Relaxed structures: Pm-3m NbO(100) on Cmcm NiB(010)

1 cell of NbO(100) on 2 of NiB(010), with [001] along [10-1]; the film is strained by −0.6% and −2.3% in the plane and +0.7% along its normal. The learned potential PET-MAD placed the film on the substrate, for up to three pairs of terminations. DFT then relaxed up to 6 Å on each side of the interface, with the rest of the substrate held and the rest of the film rigid, and the same atoms of each slab alone.

The interface (12 B, 9 Nb, 12 Ni and 9 O atoms), relaxed in r2SCAN+rVV10:
42
Lattice="2.9079 2.959 0 -2.9079 2.959 0 0 0 35.84" pbc="T T F"
Ni 0.002 0.741 7.008
Ni 0.002 3.7 7.008
B -1.454 2.22 7.418
B 1.454 2.22 7.418
B -1.453 3.7 8.447
B 1.455 3.7 8.447
Ni -0.002 2.22 9.055
Ni -0.002 5.179 9.055
Ni -1.456 3.699 10.543
Ni 1.452 3.699 10.543
B 0 2.219 11.105
B 0 5.178 11.105
B -0.001 0.739 12.1
B -0.001 3.699 12.1
Ni -1.451 2.219 12.678
Ni 1.451 2.219 12.678
Ni 0 0.727 14.18
Ni 0 3.711 14.18
B -1.473 2.219 14.757
B 1.473 2.219 14.757
B -1.454 3.698 15.775
B 1.453 3.698 15.775
Ni 0 2.218 16.237
Ni 0 5.178 16.39
Nb -1.456 3.697 18.291
Nb 1.453 3.697 18.291
O -0.002 2.218 18.633
Nb -0.001 5.177 20.446
O -1.455 3.697 20.458
O 1.453 3.697 20.458
O 0 2.216 22.532
Nb -1.454 3.695 22.562
Nb 1.453 3.698 22.562
Nb -0.001 5.175 24.61
O -1.456 3.697 24.68
O 1.454 3.699 24.68
O 0.001 2.216 26.696
Nb -1.454 3.698 26.884
Nb 1.463 3.689 26.882
Nb 0.003 5.182 28.788
O -1.454 3.7 28.919
O 1.46 3.701 28.917

The strained slab of Pm-3m NbO(100) alone (9 Nb and 9 O atoms), relaxed in r2SCAN+rVV10:
18
Lattice="2.9079 2.959 0 -2.9079 2.959 0 0 0 25.6" pbc="T T F"
O 0 2.212 7.206
Nb -1.455 3.691 7.828
Nb 1.455 3.69 7.827
Nb 0 5.17 9.755
O -1.454 3.69 9.916
O 1.454 3.691 9.916
O 0 2.21 11.953
Nb -1.453 3.69 12.047
Nb 1.453 3.691 12.046
Nb 0 5.169 14.08
O -1.455 3.691 14.151
O 1.455 3.693 14.15
O 0.002 2.21 16.167
Nb -1.453 3.692 16.354
Nb 1.464 3.683 16.353
Nb 0.004 5.176 18.259
O -1.453 3.693 18.39
O 1.46 3.694 18.388
